Relaxed surfaces of PrCuO2 (P63/mmc)

Miller indices refer to the conventional cell with roughly a = 3.8 Å, c = 11.3 Å. A slab's termination, or an adsorbate's site, needn't be the most stable one. Unless it was free, the lattice is the bulk crystal's, which may come from another functional.

A (10-12) slab (8 Cu, 16 O and 8 Pr atoms), relaxed in r2SCAN:
32
Lattice="3.7956 0 0 0 13.1102 0 0 0 26.8407" pbc="T T F"
O 3.453 0.04 8.688
O 2.083 6.318 8.936
Cu 2.852 1.717 9.094
Pr 0.165 5.036 9.284
O 2.154 3.372 9.5
Pr 1.601 12.013 9.539
Cu 1.907 7.991 9.556
O 1.752 9.679 10.182
O 3.541 11.766 11.088
O 0.098 4.779 11.571
Cu 3.656 0.264 11.821
Pr 3.707 9.59 11.833
Pr 1.963 3.232 11.921
O 0.049 1.906 12.462
Cu 0.083 6.284 12.593
O 1.834 10.133 13.274
O 0.061 7.841 13.52
Cu 1.812 11.689 14.201
O 1.847 2.957 14.332
Pr 3.729 1.631 14.873
Cu 2.035 4.599 14.973
Pr 1.985 8.384 14.961
O 1.797 0.085 15.224
O 2.15 6.208 15.707
O 0.143 8.295 16.613
Cu 3.784 9.983 17.239
O 3.537 1.491 17.294
Pr 0.295 5.96 17.255
Pr 1.731 12.938 17.51
Cu 2.84 3.147 17.7
O 3.608 11.655 17.858
O 2.238 4.824 18.106

A (10-10) slab (8 Cu, 16 O and 8 Pr atoms), relaxed in r2SCAN:
32
Lattice="3.7956 0 0 0 11.3427 0 0 0 27.6126" pbc="T T F"
O 0 6.718 7.917
Cu 0 8.507 7.926
O 0 10.296 7.917
Pr 1.898 5.898 8.925
Pr 1.898 11.116 8.925
O 0 1.047 9.952
Cu 0 2.836 9.999
O 0 4.625 9.952
O 1.898 6.705 11.112
Cu 1.898 8.507 11.122
O 1.898 10.309 11.112
Pr 0 0.113 12.16
Pr 0 5.558 12.16
O 1.898 1.046 13.307
Cu 1.898 2.836 13.316
O 1.898 4.626 13.307
O 0 6.717 14.305
Cu 0 8.507 14.297
O 0 10.297 14.305
Pr 1.898 5.785 15.453
Pr 1.898 11.23 15.453
O 0 1.034 16.501
Cu 0 2.836 16.49
O 0 4.637 16.501
Cu 1.898 8.507 17.614
O 1.898 6.718 17.66
O 1.898 10.296 17.66
Pr 0 0.227 18.688
Pr 0 5.445 18.688
O 1.898 1.047 19.695
Cu 1.898 2.836 19.686
O 1.898 4.624 19.695

A (10-11) slab (16 Cu, 32 O and 16 Pr atoms), relaxed in r2SCAN:
64
Lattice="7.5912 0 0 1.8978 11.8094 0 0 0 28.1887" pbc="T T F"
Pr 9.479 11.778 8.029
O 5.696 6.576 8.566
O 1.901 6.661 8.652
Cu 1.897 8.388 9.065
O 1.679 0.678 9.158
O 5.918 0.697 9.18
Cu 5.695 8.235 9.252
Pr 3.803 5.583 9.448
Pr 7.589 5.587 9.454
O 1.892 10.131 9.517
Cu 1.752 2.397 9.639
Cu 5.846 2.412 9.683
O 5.694 9.884 9.898
O 1.905 4.118 10.081
O 5.692 4.13 10.145
Pr 3.862 10.845 10.917
Pr 7.522 10.848 10.922
O 3.775 5.81 11.757
O 7.616 5.812 11.764
O 1.898 11.555 12.243
Cu 3.776 7.543 12.26
Cu 7.613 7.544 12.266
O 5.69 11.598 12.289
Pr 1.899 4.403 12.48
Pr 5.695 4.489 12.519
Cu 7.578 1.468 12.744
Cu 3.808 1.499 12.822
O 3.776 9.262 12.769
O 7.61 9.265 12.771
O 3.816 3.222 13.334
O 7.572 3.189 13.282
Pr 5.692 9.931 14.103
Pr 1.899 10.028 14.085
O 1.877 4.927 14.855
O 5.713 4.961 14.906
Cu 1.886 6.651 15.367
Cu 5.707 6.682 15.444
O 3.815 10.697 15.42
O 7.572 10.694 15.417
Pr 3.794 3.746 15.709
Pr 7.59 3.66 15.67
Cu 1.917 0.607 15.929
Cu 5.672 0.605 15.922
O 1.901 8.361 15.9
O 5.693 8.404 15.945
O 1.918 2.339 16.432
O 5.669 2.337 16.425
Pr 3.729 9.114 17.272
Pr 7.661 9.111 17.267
O 7.592 4.02 18.044
O 3.788 4.032 18.107
O 1.897 10.075 18.29
Cu 7.438 5.737 18.506
Cu 3.941 5.752 18.549
Pr 1.89 2.567 18.741
Pr 5.695 2.562 18.735
O 5.699 9.828 18.672
Cu 1.897 11.724 18.937
O 4.015 7.472 19.031
O 7.367 7.452 19.009
Cu 5.694 11.571 19.123
O 3.792 1.489 19.537
O 7.588 1.574 19.623
Pr 5.703 8.181 20.16

A (21-30) slab (18 Cu, 36 O and 18 Pr atoms), relaxed in r2SCAN:
72
Lattice="10.0422 0 0 0 11.3427 0 0 0 26.3275" pbc="T T F"
O 0.75 6.72 7.839
Cu 0.771 8.507 7.85
O 0.75 10.294 7.839
Pr 2.816 5.839 8.445
Pr 2.816 11.175 8.445
O 4.711 1.063 8.669
Cu 4.709 2.836 8.699
O 4.711 4.609 8.669
O 7.205 6.733 9.223
O 7.205 10.281 9.223
Cu 7.222 8.507 9.255
Pr 9.333 5.983 9.497
Pr 9.333 11.031 9.497
O 1.424 1.034 9.817
Cu 1.476 2.836 9.825
O 1.424 4.637 9.817
O 3.561 6.709 10.404
Cu 3.542 8.507 10.429
O 3.561 10.305 10.404
Pr 5.795 0.174 10.552
Pr 5.795 5.497 10.552
O 8.012 1.051 11.056
Cu 8.028 2.836 11.097
O 8.012 4.62 11.056
O 0.085 6.71 11.561
Cu 0.105 8.507 11.579
O 0.085 10.304 11.561
Pr 2.151 0.222 12.025
Pr 2.151 5.449 12.025
O 4.359 1.048 12.407
Cu 4.362 2.836 12.429
O 4.359 4.623 12.407
O 6.494 6.711 12.637
Cu 6.5 8.507 12.609
O 6.494 10.303 12.637
Pr 8.608 0 13.164
Pr 8.608 5.671 13.164
O 0.679 1.039 13.691
Cu 0.673 2.836 13.719
O 0.679 4.632 13.691
O 2.814 6.719 13.921
Cu 2.811 8.507 13.898
O 2.814 10.295 13.921
Pr 5.022 5.894 14.302
Pr 5.022 11.12 14.302
Cu 7.068 2.836 14.749
O 7.088 1.039 14.766
O 7.088 4.632 14.766
Cu 9.187 8.507 15.23
O 9.203 6.723 15.272
O 9.203 10.291 15.272
Pr 1.378 5.846 15.775
Pr 1.378 11.168 15.775
O 3.612 1.038 15.924
Cu 3.631 2.836 15.898
O 3.612 4.633 15.924
O 5.749 6.706 16.51
Cu 5.697 8.507 16.502
O 5.749 10.308 16.51
Pr 7.882 0.312 16.831
Pr 7.882 5.359 16.831
O 10.01 1.062 17.104
Cu 9.993 2.836 17.072
O 10.01 4.609 17.104
Cu 2.464 8.507 17.628
O 2.462 6.734 17.659
O 2.462 10.28 17.659
Pr 4.357 0.168 17.882
Pr 4.357 5.503 17.882
O 6.423 1.049 18.488
Cu 6.402 2.836 18.478
O 6.423 4.622 18.488

A (20-23) slab (28 Cu, 56 O and 28 Pr atoms), relaxed in r2SCAN:
112
Lattice="7.5912 0 0 1.8978 24.7361 0 0 0 26.111" pbc="T T F"
O 5.701 19.346 7.903
Pr 7.594 0.075 8.112
O 1.892 19.452 8.063
O 7.58 11.968 8.189
O 3.767 13.635 8.562
Pr 7.589 18.207 8.601
Pr 3.801 18.277 8.601
Cu 1.892 21.146 8.623
Cu 4.949 15.053 8.818
Cu 5.703 20.925 8.763
Cu 2.613 15.075 8.864
O 5.745 16.646 9.106
O 1.857 16.688 9.156
O 1.898 22.867 9.186
O 1.682 0.543 9.38
O 5.914 0.546 9.379
Pr 1.801 12.09 9.432
Pr 5.786 12.104 9.452
O 1.88 6.612 9.606
O 5.711 6.616 9.612
O 5.7 22.497 9.585
Cu 1.773 2.207 10.033
Cu 5.821 2.21 10.032
Cu 1.862 8.316 10.132
Cu 5.727 8.321 10.136
Pr 7.591 5.396 10.173
Pr 3.796 5.477 10.238
O 1.934 3.887 10.636
O 5.657 3.888 10.635
O 1.876 10.035 10.648
O 5.71 10.043 10.65
Pr 3.859 23.285 10.73
Pr 7.534 23.292 10.735
O 3.838 18.375 10.906
O 7.552 18.374 10.906
O 3.786 12.228 11.021
O 7.596 12.325 10.977
Cu 3.769 13.935 11.523
Pr 5.692 16.886 11.512
Cu 7.62 13.983 11.602
Pr 1.902 17.03 11.584
Cu 3.838 19.997 11.715
Cu 7.554 20 11.708
O 3.759 15.626 12.118
O 1.904 23.896 12.104
Pr 3.792 10.281 12.212
Pr 7.59 10.286 12.228
O 7.628 15.66 12.172
O 5.694 23.953 12.152
O 7.591 5.294 12.491
O 3.814 21.621 12.503
O 7.579 21.622 12.503
O 3.795 5.329 12.555
Cu 7.595 0.813 12.785
Cu 3.795 0.85 12.871
Pr 1.898 3.891 13.056
Pr 5.693 3.891 13.056
Cu 7.592 6.931 13.24
Cu 3.792 6.969 13.326
O 3.796 2.488 13.62
O 7.591 2.452 13.556
O 1.88 10.897 13.608
O 5.706 10.896 13.608
O 5.656 16.857 13.939
Pr 1.901 22.237 13.899
Pr 5.695 22.232 13.883
O 3.79 8.622 14.007
O 7.591 8.565 13.959
O 1.935 16.892 13.993
Cu 1.856 12.52 14.396
Cu 5.731 12.518 14.403
Pr 3.792 15.488 14.527
Cu 5.664 18.535 14.509
Pr 7.592 15.632 14.599
Cu 1.924 18.582 14.588
O 5.688 20.193 15.134
O 1.907 20.29 15.09
O 1.855 14.142 15.205
O 5.733 14.143 15.205
Pr 1.835 9.232 15.381
Pr 5.751 9.226 15.376
O 1.861 3.895 15.475
O 5.73 3.893 15.476
O 3.817 22.482 15.463
O 7.575 22.475 15.461
Pr 7.591 2.305 15.873
Pr 3.796 2.386 15.938
Cu 3.832 24.202 15.979
Cu 7.557 24.196 15.976
Cu 2.023 5.574 16.078
Cu 5.566 5.572 16.08
O 1.916 1.17 16.505
O 5.675 1.165 16.499
O 7.585 10.021 16.526
O 2.113 7.239 16.731
O 5.473 7.236 16.732
Pr 3.892 20.427 16.679
Pr 7.499 20.414 16.659
O 3.795 9.651 16.925
O 3.836 15.829 16.955
O 7.54 15.871 17.005
Cu 3.08 17.443 17.247
Cu 7.582 11.592 17.348
Cu 8.336 17.465 17.293
Cu 3.802 11.372 17.488
Pr 1.893 14.241 17.51
Pr 5.696 14.311 17.51
O 1.926 18.882 17.549
O 5.705 20.549 17.922
Pr 3.793 7.706 17.999
O 3.801 13.065 18.048
O 7.584 13.172 18.208
